Relaxed structures from a DFT study of an O vacancy near the interface of amorphous HfO2 on amorphous InGa3Zn2O8

They can include metastable forms and reference structures, such as a clean host or a free molecule. Learned potentials proposed many of the starting structures, and made any amorphous part.

A periodic cell (Ga30Hf40In10O159Zn20, charge +2), relaxed in r2SCAN:
259
Lattice="11 0 0 0 11 0 0 0 25.96" pbc="T T T"
Ga 0.889 4.86 0.168
O 0.619 1.341 0.392
Ga 1.834 9.39 0.557
O 4.286 10.996 0.688
O 4.486 5.754 0.786
O 0.495 8.131 0.873
Zn 4.772 1.899 0.969
O 10.282 5.853 0.963
O 3.445 8.458 0.999
In 9.753 2.465 1.091
O 7.74 9.977 1.264
Zn 7.151 8.009 1.577
Zn 7.287 0.855 1.673
O 1.807 5.529 1.702
O 7.153 5.858 1.654
In 9.827 9.85 1.76
Zn 5.636 4.571 2.012
O 1.117 10.406 1.957
Ga 1.421 1.317 2.117
O 6.221 2.642 2.146
Ga 4.529 9.766 2.112
O 3.165 2.057 2.194
Ga 0.511 6.795 2.264
O 9.022 7.774 2.293
O 0.569 3.044 2.387
Ga 8.872 5.683 2.397
O 9.334 0.881 2.476
O 8.972 3.807 2.622
In 3.486 6.789 2.555
Zn 2.579 3.865 2.704
O 5.363 8.023 2.822
O 5.806 0.037 2.967
O 1.692 7.832 3.251
O 4.199 4.921 3.431
O 3.385 10.145 3.532
Zn 7.55 2.921 3.586
O 10.473 5.904 3.624
Zn 4.07 1.01 3.683
Ga 1.525 9.691 3.744
Ga 0.028 4.08 3.852
O 10.401 9.643 3.901
O 1.171 0.769 4.098
O 7.855 6.253 4.227
Ga 6.347 7.502 4.283
In 9.358 7.879 4.432
Ga 6.786 10.63 4.441
In 10.071 0.785 4.491
O 1.781 4.228 4.568
O 7.418 8.954 4.673
O 8.01 0.982 4.939
O 10.169 2.962 5.04
O 6.575 3.586 5.064
O 3.322 6.81 5.072
Ga 3.357 4.977 5.195
O 3.681 1.977 5.252
Ga 7.109 5.199 5.619
O 1.545 9.303 5.634
O 5.822 6.548 5.743
O 5.816 0.277 5.892
In 1.877 1.351 5.988
Zn 5.063 2.909 6.131
Ga 2.211 7.713 6.058
O 9.826 7.81 6.449
O 10.675 0.303 6.575
Ga 7.461 1.146 6.735
Ga 10.37 3.387 6.805
O 4.052 4.476 6.833
Zn 10.935 9.359 6.761
Ga 4.674 10.523 7.035
O 8.038 5.062 7.179
O 0.976 2.621 7.33
O 10.568 5.109 7.337
O 2.987 0.004 7.357
Zn 5.611 7.389 7.398
O 6.274 2.297 7.552
O 9.017 2.285 7.574
Ga 9.17 6.531 7.64
O 1.863 7.373 7.789
O 5.683 9.284 7.782
O 8.133 10.778 7.878
Ga 9.829 0.602 8.239
O 7.516 7.412 8.262
Zn 0.861 5.777 8.499
In 7.676 3.609 8.701
Ga 4.145 4.705 8.743
Ga 7.473 9.225 8.736
O 0.37 9.808 8.687
O 4.498 6.665 8.826
Ga 2.176 10.327 8.912
Zn 1.677 2.668 9.038
O 3.685 2.909 9.141
Zn 5.368 1.843 9.194
O 10.213 6.842 9.267
O 5.954 4.615 9.478
Ga 2.821 7.364 9.463
O 3.418 9.152 9.581
O 2.389 5.439 9.668
O 1.866 0.779 9.941
O 9.832 1 10.045
Ga 10.714 8.651 10.038
O 7.076 2.106 10.145
In 6.305 6.606 10.132
O 8.935 9.27 10.076
O 6.395 8.899 10.327
O 4.679 0.556 10.366
O 8.832 4.168 10.447
O 1.337 7.814 10.625
Ga 4.794 9.789 10.73
O 1.135 3.132 10.791
Ga 9.52 5.872 10.754
Ga 8.225 0.942 11.006
Zn 0.418 0.411 11.125
In 3.275 1.938 11.172
O 8.084 6.858 11.19
Ga 1.87 4.761 11.508
Zn 7.304 3.517 11.643
Ga 7.912 8.829 11.639
O 3.577 3.957 11.72
O 10.956 5.289 11.72
O 5.07 6.688 11.823
O 0.051 9.574 11.847
In 10.299 3.114 12.077
O 7.591 10.686 12.172
O 8.38 2.078 12.504
Ga 4.744 5.061 12.522
Ga 1.133 8.014 12.509
O 4.604 9.395 12.454
O 0.028 1.258 12.821
O 2.11 6.29 12.831
O 2.892 0.914 12.912
O 6.268 4.177 13.005
Zn 5.73 7.993 13.218
O 1.291 3.691 13.347
O 7.616 8.275 13.349
O 10.591 7.386 13.417
Zn 10.395 10.384 13.478
Zn 3.471 10.181 13.689
O 9.7 4.177 13.838
Hf 0.24 5.499 13.906
O 2.122 8.607 14.041
Hf 7.412 0.788 14.104
Hf 1.615 1.898 14.115
O 4.302 5.25 14.363
Zn 8.932 7.482 14.529
O 5.746 2.031 14.712
Hf 3.18 6.918 14.729
O 8.937 10.666 14.718
O 4.928 7.935 14.969
O 0.564 10.793 15.035
Hf 5.726 4.019 15.07
O 8.476 2.121 15.339
O 6.125 10.61 15.267
O 1.667 5.658 15.382
O 3.07 2.451 15.492
O 7.325 5.052 15.626
O 10.072 5.936 15.634
O 3.287 10.585 15.555
O 0.439 2.186 15.754
Hf 9.124 4.075 15.843
Hf 9.964 0.851 16.093
Hf 4.616 0.981 16.123
O 7.964 7.887 16.145
Hf 1.552 9.457 16.19
Hf 6.176 8.859 16.433
O 2.713 7.687 16.605
O 10.998 8.094 16.704
O 5.394 3.971 17.054
O 10.965 4.108 17.07
Hf 0.685 6.192 17.096
Hf 1.847 2.993 17.154
O 10.162 10.378 17.476
O 5.97 1.225 17.605
O 5.493 7.194 17.563
Hf 9.145 8.493 17.738
O 8.445 4.269 17.76
Hf 6.857 5.627 17.822
O 9.545 1.837 17.864
O 3.51 1.866 17.886
O 4.946 9.732 17.909
O 7.508 9.705 17.884
O 2.146 10.08 17.923
O 2.194 4.826 18.02
Hf 3.698 8.087 18.442
O 1.066 1.786 18.57
O 8.255 6.851 18.688
Hf 5.285 2.844 18.808
Hf 10.074 3.65 18.92
O 10.765 5.762 18.924
O 1.672 7.512 18.995
Hf 10.096 0.422 19.233
Hf 6.425 10.947 19.201
Hf 2.696 0.501 19.321
O 6.118 4.756 19.456
O 10.149 8.444 19.541
O 3.858 6.452 19.671
O 6.931 2.103 19.796
Hf 1.802 5.622 19.929
O 4.648 0.945 19.991
O 3.283 9.425 20.099
O 8.378 10.814 20.092
O 0.788 10.801 20.192
O 0.758 3.899 20.337
O 8.902 4.541 20.324
O 9.886 2.078 20.444
O 4.192 3.453 20.436
Hf 9.476 6.521 20.461
Hf 0.981 8.782 20.506
O 6.146 9.752 20.899
O 2.392 1.587 21.138
Hf 4.756 5.337 21.182
Hf 7.594 3.288 21.27
O 0.418 6.796 21.281
O 8.056 7.696 21.322
Hf 0.586 2.269 21.51
O 2.679 5.611 21.758
Hf 8.106 9.648 21.774
Hf 4.389 9.058 21.869
O 10.273 9.466 21.923
Hf 4.229 2.014 21.994
O 6.648 4.933 22.013
O 5.294 7.194 22.023
O 2.29 8.457 22.149
O 6.236 2.165 22.514
O 4.274 10.973 22.54
O 9.142 5.781 22.564
O 8.716 2.804 22.903
O 4.245 3.974 22.904
Hf 7.227 6.724 22.963
O 0.527 3.46 23.12
Hf 1.639 6.786 23.069
O 0.45 0.938 23.23
O 7.119 8.78 23.429
O 8.677 10.777 23.467
Hf 10.672 10.162 23.717
Hf 9.72 4.332 23.805
O 3.196 1.725 24.038
O 0.353 8.225 23.981
O 4.23 8.92 24.035
Hf 7.12 2.251 24.397
O 3.078 6.354 24.439
O 0.305 5.807 24.522
O 5.759 5.988 24.486
Hf 3.955 10.87 24.564
O 6.096 0.359 24.718
Hf 1.293 2.163 24.669
Hf 4.135 4.485 24.772
O 8.389 6.825 24.818
O 8.068 4.002 24.995
O 1.944 10.332 24.97
Hf 7.506 9.972 25.082
O 5.451 3.05 25.425
Hf 10.196 7.385 25.387
Hf 4.587 7.459 25.382
O 10.688 3.512 25.52
O 2.341 3.815 25.5
O 9.634 9.47 25.49
Zn 7.209 5.513 25.748
O 8.228 1.374 25.904
O 6.217 8.476 25.913

A periodic cell (Ga30Hf40In10O159Zn20), relaxed in r2SCAN:
259
Lattice="11 0 0 0 11 0 0 0 25.96" pbc="T T T"
Ga 0.852 4.862 0.204
O 0.589 1.362 0.404
Ga 1.796 9.381 0.573
O 4.235 0.011 0.653
O 4.459 5.715 0.727
O 0.547 8.043 0.773
Zn 4.712 1.912 0.98
O 10.229 5.837 0.957
O 3.424 8.457 1.002
In 9.705 2.485 1.122
O 7.703 9.988 1.27
Zn 7.133 8.024 1.612
Zn 7.248 0.89 1.683
O 1.777 5.543 1.722
O 7.118 5.904 1.653
In 9.773 9.893 1.807
O 0.994 10.396 1.925
Zn 5.585 4.616 2.037
O 6.154 2.667 2.135
Ga 4.485 9.776 2.08
Ga 1.352 1.336 2.158
O 3.104 2.072 2.18
Ga 0.438 6.798 2.246
O 9.052 7.795 2.282
O 0.504 3.083 2.385
Ga 8.822 5.669 2.424
O 9.249 0.916 2.519
O 8.842 3.799 2.585
Zn 2.589 3.884 2.738
In 3.388 6.86 2.685
O 5.324 8.033 2.828
O 5.752 0.05 2.909
O 1.561 7.901 3.192
O 4.181 4.971 3.431
O 3.293 10.172 3.434
Zn 7.451 2.963 3.614
O 10.412 5.885 3.614
Zn 4.006 1.002 3.687
Ga 1.426 9.714 3.754
Ga 0.049 4.101 3.896
O 10.338 9.683 3.938
O 1.096 0.799 4.067
O 7.806 6.254 4.231
Ga 6.292 7.499 4.306
Ga 6.725 10.596 4.372
O 1.783 4.299 4.549
In 9.35 7.881 4.45
In 10.002 0.823 4.57
O 7.41 8.938 4.582
O 7.918 0.917 5.012
O 10.135 2.995 5.047
O 3.221 6.892 4.953
O 6.463 3.642 5.059
O 3.601 1.968 5.227
Ga 3.311 5.096 5.236
O 1.623 9.462 5.627
Ga 7.061 5.219 5.66
O 5.677 0.025 5.841
O 5.815 6.61 5.822
In 1.905 1.082 6.05
Zn 4.975 2.874 6.135
Ga 2.922 8.205 6.177
O 9.795 7.865 6.465
O 10.712 0.282 6.598
Ga 7.162 0.797 6.753
Ga 10.499 3.406 6.807
O 4.05 4.514 6.832
Zn 0.087 9.278 6.798
Ga 4.504 9.932 6.803
O 8.057 5.064 7.173
O 10.637 5.171 7.221
O 1.106 2.61 7.257
O 3.152 0.104 7.503
O 6.271 2.214 7.496
Zn 5.665 7.552 7.464
Ga 9.203 6.526 7.618
O 9.204 2.405 7.69
O 2.06 7.499 7.727
O 8.194 10.786 7.921
O 5.837 9.449 8.001
Ga 9.832 0.705 8.21
Zn 1 5.931 8.229
O 7.576 7.401 8.319
In 7.703 3.541 8.64
Ga 4.196 4.719 8.743
O 0.498 9.783 8.711
Ga 7.545 9.223 8.819
O 4.587 6.677 8.872
Zn 1.739 2.646 8.996
Ga 2.291 10.361 8.951
Zn 5.344 1.714 9.116
O 3.741 2.917 9.158
O 10.287 6.835 9.219
Ga 2.886 7.397 9.445
O 6.023 4.588 9.486
O 2.419 5.464 9.582
O 3.475 9.164 9.705
O 1.926 0.797 10.002
Ga 10.797 8.635 10.018
O 9.86 0.965 10.062
O 7.1 2.052 10.087
In 6.382 6.585 10.147
O 9.018 9.24 10.121
O 8.868 4.144 10.445
O 6.482 8.856 10.445
O 4.777 0.59 10.508
O 1.381 7.779 10.643
O 1.123 3.162 10.732
Ga 9.584 5.851 10.682
Ga 4.891 9.799 10.766
Ga 8.245 0.927 11
Zn 0.444 0.397 11.117
In 3.326 1.962 11.185
O 8.168 6.82 11.22
Ga 1.866 4.803 11.382
Zn 7.263 3.496 11.552
O 3.554 3.998 11.694
O 0.001 5.314 11.709
Ga 8 8.779 11.682
O 5.135 6.684 11.848
O 0.119 9.574 11.876
In 10.292 3.116 12.013
O 7.691 10.658 12.204
O 8.348 2.087 12.494
Ga 4.737 5.066 12.513
Ga 1.172 8.018 12.514
O 4.689 9.424 12.507
O 0.017 1.268 12.814
O 2.154 6.296 12.84
O 2.906 0.935 12.932
O 6.246 4.128 12.964
Zn 5.776 7.989 13.233
O 1.309 3.685 13.337
O 10.646 7.388 13.446
O 7.668 8.242 13.392
Zn 10.401 10.385 13.469
Zn 3.495 10.201 13.678
O 9.731 4.169 13.816
Hf 0.283 5.485 13.876
Hf 7.433 0.778 14.085
Hf 1.596 1.907 14.092
O 2.161 8.614 14.06
O 4.324 5.235 14.368
Zn 8.971 7.437 14.556
O 5.753 2.012 14.696
Hf 3.201 6.904 14.725
O 8.953 10.662 14.729
Hf 5.762 4.004 15.033
O 4.952 7.911 14.986
O 0.569 10.787 15.048
O 8.485 2.116 15.333
O 6.145 10.603 15.282
O 1.687 5.645 15.382
O 3.058 2.434 15.494
O 7.351 5.045 15.589
O 10.091 5.931 15.619
O 3.319 10.569 15.563
O 0.424 2.191 15.747
Hf 9.15 4.066 15.812
Hf 9.969 0.843 16.098
Hf 4.622 0.989 16.111
O 7.962 7.864 16.166
Hf 1.58 9.449 16.168
Hf 6.182 8.852 16.438
O 2.718 7.667 16.612
O 0.005 8.098 16.703
O 5.421 3.945 17.026
Hf 1.845 2.989 17.141
O 10.969 4.107 17.065
Hf 0.692 6.193 17.082
O 10.144 10.375 17.49
O 5.962 1.21 17.61
O 5.49 7.179 17.57
O 8.453 4.267 17.731
Hf 9.147 8.487 17.742
Hf 6.86 5.618 17.804
O 9.536 1.829 17.873
O 3.51 1.873 17.886
O 4.957 9.707 17.938
O 7.51 9.695 17.898
O 2.16 10.079 17.91
O 2.192 4.822 18.02
Hf 3.696 8.076 18.447
O 1.063 1.779 18.552
O 8.248 6.842 18.691
Hf 5.282 2.842 18.8
Hf 10.066 3.645 18.907
O 10.758 5.764 18.912
O 1.664 7.515 18.997
Hf 10.079 0.413 19.245
Hf 6.407 10.935 19.209
Hf 2.683 0.502 19.314
O 6.103 4.756 19.432
O 10.139 8.441 19.546
O 3.84 6.44 19.672
O 6.921 2.101 19.795
Hf 1.785 5.622 19.924
O 4.633 0.939 19.99
O 3.266 9.416 20.105
O 8.36 10.815 20.102
O 0.784 10.791 20.176
O 0.74 3.898 20.331
O 8.882 4.53 20.299
O 9.878 2.075 20.449
O 4.188 3.448 20.431
Hf 9.46 6.512 20.455
Hf 0.974 8.777 20.512
O 6.132 9.755 20.919
O 2.367 1.599 21.132
Hf 4.734 5.328 21.189
Hf 7.587 3.282 21.273
O 0.401 6.793 21.272
O 8.052 7.7 21.321
Hf 0.564 2.283 21.527
O 2.654 5.604 21.754
Hf 8.097 9.648 21.787
Hf 4.367 9.054 21.88
O 10.259 9.499 21.916
Hf 4.203 2.019 22.002
O 6.631 4.926 21.997
O 5.282 7.193 22.006
O 2.271 8.448 22.157
O 6.215 2.158 22.502
O 9.123 5.761 22.529
O 4.236 10.974 22.532
O 8.694 2.81 22.911
O 4.226 3.978 22.903
Hf 7.21 6.716 22.959
O 0.483 3.476 23.126
Hf 1.608 6.773 23.076
O 0.423 0.946 23.236
O 7.128 8.765 23.442
O 8.659 10.779 23.478
Hf 10.654 10.164 23.732
Hf 9.675 4.352 23.834
O 0.287 8.208 23.933
O 3.148 1.724 24.029
O 4.221 8.915 24.038
Hf 7.082 2.237 24.399
O 3.062 6.366 24.422
O 0.283 5.8 24.524
O 5.743 5.997 24.459
Hf 3.901 10.863 24.56
O 6.062 0.344 24.698
Hf 1.25 2.181 24.685
Hf 4.109 4.491 24.793
O 8.382 6.748 24.786
O 8.015 3.988 25.003
O 1.894 10.306 24.961
Hf 7.479 9.978 25.098
O 5.408 3.025 25.4
Hf 4.564 7.446 25.41
Hf 10.169 7.385 25.381
O 10.646 3.515 25.53
O 2.303 3.829 25.492
O 9.61 9.459 25.5
Zn 7.162 5.506 25.76
O 8.193 1.36 25.9
O 6.207 8.464 25.916

A periodic cell (Ga30Hf40In10O159Zn20, charge -2), relaxed in r2SCAN:
259
Lattice="11 0 0 0 11 0 0 0 25.96" pbc="T T T"
Ga 0.877 4.836 0.236
O 0.62 1.339 0.389
O 4.555 5.627 0.646
Ga 1.84 9.351 0.56
O 4.232 10.993 0.627
O 0.695 7.926 0.687
Zn 4.737 1.891 1.002
O 10.264 5.787 0.962
O 3.475 8.43 0.978
In 9.707 2.464 1.118
O 7.726 9.961 1.272
Zn 7.213 8.016 1.606
Zn 7.269 0.883 1.694
O 1.83 5.536 1.732
O 7.179 5.932 1.662
In 9.799 9.914 1.855
O 1.015 10.356 1.902
O 6.18 2.664 2.125
Zn 5.64 4.606 2.084
Ga 4.518 9.762 2.065
Ga 1.378 1.324 2.157
O 3.131 2.062 2.184
Ga 0.455 6.794 2.233
O 9.223 7.814 2.213
O 0.526 3.076 2.362
Ga 8.864 5.598 2.449
O 9.253 0.913 2.532
O 8.835 3.744 2.584
Zn 2.649 3.887 2.72
In 3.391 6.907 2.766
O 5.339 8.025 2.798
O 5.767 0.042 2.879
O 1.553 7.905 3.21
O 4.211 5.017 3.429
O 3.316 10.146 3.416
O 10.467 5.847 3.604
Zn 4.044 0.967 3.706
Zn 7.497 2.823 3.667
Ga 1.458 9.732 3.779
Ga 0.111 4.074 3.899
O 10.403 9.708 3.996
O 1.139 0.795 4.053
O 7.907 6.244 4.209
Ga 6.385 7.482 4.224
Ga 6.774 10.576 4.334
In 9.452 7.864 4.438
O 7.51 8.922 4.435
O 1.849 4.26 4.541
In 10.006 0.838 4.624
O 7.881 0.921 5.047
O 6.497 3.68 5.019
O 3.207 6.878 5.039
O 10.171 3.01 5.069
O 3.69 1.969 5.235
Ga 3.363 5.064 5.25
Ga 7.129 5.228 5.64
O 5.839 6.585 5.706
O 1.699 9.435 5.661
O 5.657 10.809 5.786
In 1.958 1.168 6.053
Zn 5.067 2.893 6.132
Ga 2.875 8.148 6.278
O 9.801 7.94 6.479
O 10.859 0.388 6.617
Ga 10.569 3.464 6.821
Zn 0.078 9.371 6.778
Ga 7.048 0.613 6.851
O 4.115 4.515 6.852
Ga 4.61 9.923 7.071
O 1.23 2.762 7.239
O 10.619 5.255 7.174
O 7.983 5.179 7.26
Zn 5.44 7.509 7.309
O 3.14 0.05 7.502
O 6.32 2.198 7.472
Ga 9.172 6.61 7.593
O 9.339 2.491 7.796
O 2.009 7.534 7.811
O 8.406 10.71 7.791
Ga 9.901 0.751 8.236
O 7.321 7.648 8.181
Zn 0.962 5.931 8.266
O 5.935 10.487 8.309
In 7.691 3.518 8.611
O 0.444 9.833 8.732
Ga 4.214 4.652 8.765
O 4.538 6.66 8.84
Ga 7.488 9.392 8.848
Zn 1.748 2.649 9.016
Ga 2.243 10.356 8.956
Zn 5.374 1.48 9.084
O 3.772 2.85 9.171
O 10.201 6.886 9.224
Ga 2.869 7.395 9.502
O 6.022 4.587 9.555
O 2.382 5.466 9.614
O 3.508 9.184 9.662
O 1.945 0.793 10.03
O 7.108 2.006 10.049
Ga 10.738 8.677 10.027
O 9.856 0.99 10.125
In 6.339 6.645 10.057
O 8.953 9.29 10.16
O 6.406 8.884 10.446
O 8.833 4.138 10.48
O 4.837 0.651 10.735
O 1.085 3.154 10.749
Ga 9.528 5.855 10.674
O 1.354 7.839 10.651
Ga 4.846 9.848 10.823
Ga 8.217 0.902 11.02
Zn 0.455 0.446 11.159
In 3.347 1.991 11.199
O 8.106 6.846 11.164
Ga 1.821 4.798 11.394
Zn 7.148 3.47 11.476
O 3.525 4.026 11.697
O 10.965 5.348 11.7
Ga 7.931 8.773 11.685
O 5.106 6.701 11.8
O 0.097 9.617 11.899
In 10.206 3.117 11.964
O 7.638 10.648 12.239
O 8.26 2.085 12.51
Ga 4.733 5.091 12.478
Ga 1.134 8.059 12.525
O 4.542 9.355 12.522
O 10.977 1.316 12.865
O 2.112 6.351 12.851
O 2.849 0.964 12.955
O 6.212 4.12 12.955
Zn 5.71 7.975 13.223
O 1.322 3.762 13.327
O 10.595 7.422 13.445
O 7.599 8.212 13.388
Zn 10.352 10.409 13.48
Zn 3.434 10.239 13.697
O 9.727 4.161 13.806
Hf 0.242 5.517 13.859
Hf 7.4 0.802 14.079
Hf 1.574 1.994 14.075
O 2.106 8.637 14.103
O 4.296 5.262 14.341
Zn 8.934 7.469 14.552
O 5.724 2.021 14.694
Hf 3.162 6.918 14.716
O 8.898 10.668 14.745
Hf 5.712 4.015 15.012
O 4.916 7.92 14.998
O 0.484 10.731 15.085
O 8.474 2.129 15.338
O 6.096 10.611 15.29
O 1.651 5.66 15.369
O 3.052 2.481 15.5
O 7.306 5.056 15.569
O 10.058 5.945 15.611
O 3.274 10.602 15.584
O 0.441 2.145 15.762
Hf 9.11 4.086 15.785
Hf 9.94 0.835 16.104
Hf 4.599 1.004 16.116
O 7.938 7.885 16.163
Hf 1.551 9.444 16.175
Hf 6.15 8.861 16.438
O 2.687 7.655 16.621
O 10.976 8.095 16.721
O 5.4 3.921 17.012
O 10.945 4.096 17.036
Hf 1.828 2.977 17.149
Hf 0.67 6.191 17.075
O 10.097 10.376 17.514
O 5.94 1.194 17.618
O 5.466 7.171 17.564
O 8.425 4.259 17.702
Hf 6.834 5.615 17.79
Hf 9.121 8.486 17.753
O 9.516 1.824 17.885
O 3.486 1.863 17.895
O 7.476 9.686 17.917
O 2.136 10.072 17.925
O 2.17 4.815 18.01
O 4.933 9.693 17.952
Hf 3.673 8.067 18.448
O 1.034 1.766 18.564
O 8.228 6.829 18.671
Hf 5.273 2.835 18.8
Hf 10.043 3.637 18.886
O 10.739 5.749 18.893
O 1.645 7.502 18.996
Hf 6.397 10.929 19.232
Hf 10.077 0.418 19.258
Hf 2.663 0.491 19.329
O 6.056 4.764 19.402
O 10.129 8.422 19.547
O 3.82 6.434 19.677
O 6.912 2.089 19.791
Hf 1.775 5.613 19.922
O 4.617 0.924 19.995
O 3.249 9.4 20.111
O 8.361 10.805 20.112
O 8.837 4.513 20.241
O 0.775 10.776 20.185
O 0.713 3.895 20.313
O 4.173 3.433 20.422
Hf 9.457 6.483 20.438
O 9.841 2.081 20.473
Hf 0.964 8.758 20.524
O 6.14 9.747 20.951
O 2.344 1.614 21.134
Hf 4.736 5.306 21.187
Hf 7.624 3.237 21.288
O 0.404 6.771 21.261
O 8.048 7.675 21.287
Hf 0.539 2.306 21.548
O 2.646 5.568 21.749
Hf 8.121 9.615 21.794
Hf 4.36 9.025 21.883
O 10.276 9.473 21.913
Hf 4.196 2.006 22.003
O 6.644 4.885 21.962
O 5.302 7.173 21.987
O 2.272 8.414 22.163
O 9.139 5.703 22.443
O 6.222 2.12 22.481
O 4.203 10.95 22.51
O 4.25 3.966 22.888
Hf 7.245 6.665 22.934
O 8.688 2.831 22.959
O 0.453 3.493 23.132
Hf 1.615 6.729 23.089
O 0.418 0.937 23.232
O 7.259 8.686 23.477
O 8.685 10.765 23.466
Hf 10.68 10.133 23.738
Hf 9.626 4.415 23.918
O 0.267 8.161 23.91
O 3.14 1.708 24.007
O 4.269 8.893 24.028
Hf 7.09 2.182 24.393
O 5.803 5.978 24.411
O 3.105 6.352 24.399
O 0.312 5.775 24.536
Hf 3.897 10.844 24.545
O 6.058 0.287 24.647
Hf 1.241 2.184 24.675
O 8.511 6.478 24.718
Hf 4.134 4.455 24.804
O 1.895 10.252 24.922
O 8.014 3.891 25.105
Hf 7.513 9.981 25.115
O 5.408 2.956 25.358
Hf 4.614 7.413 25.407
Hf 10.194 7.367 25.413
O 10.66 3.492 25.532
O 2.319 3.814 25.482
O 9.634 9.41 25.486
Zn 7.14 5.447 25.782
O 8.198 1.243 25.858
O 6.284 8.407 25.883
